Relaxed surfaces of WTe2 (P63/mmc)

Miller indices refer to the conventional cell with roughly a = 3.6 Å, c = 14.8 Å. A slab's termination, or an adsorbate's site, needn't be the most stable one. Unless it was free, the lattice is the bulk crystal's, which may come from another functional.

A (0001) slab (4 Te and 2 W atoms), relaxed in r2SCAN+rVV10:
6
Lattice="3.5389 0 0 -1.7695 3.0648 0 0 0 25.4449" pbc="T T F"
Te 1.769 1.022 7.381
W 0 2.043 9.178
Te 1.769 1.022 10.978
Te 0 2.043 14.467
W 1.769 1.022 16.266
Te 0 2.043 18.063
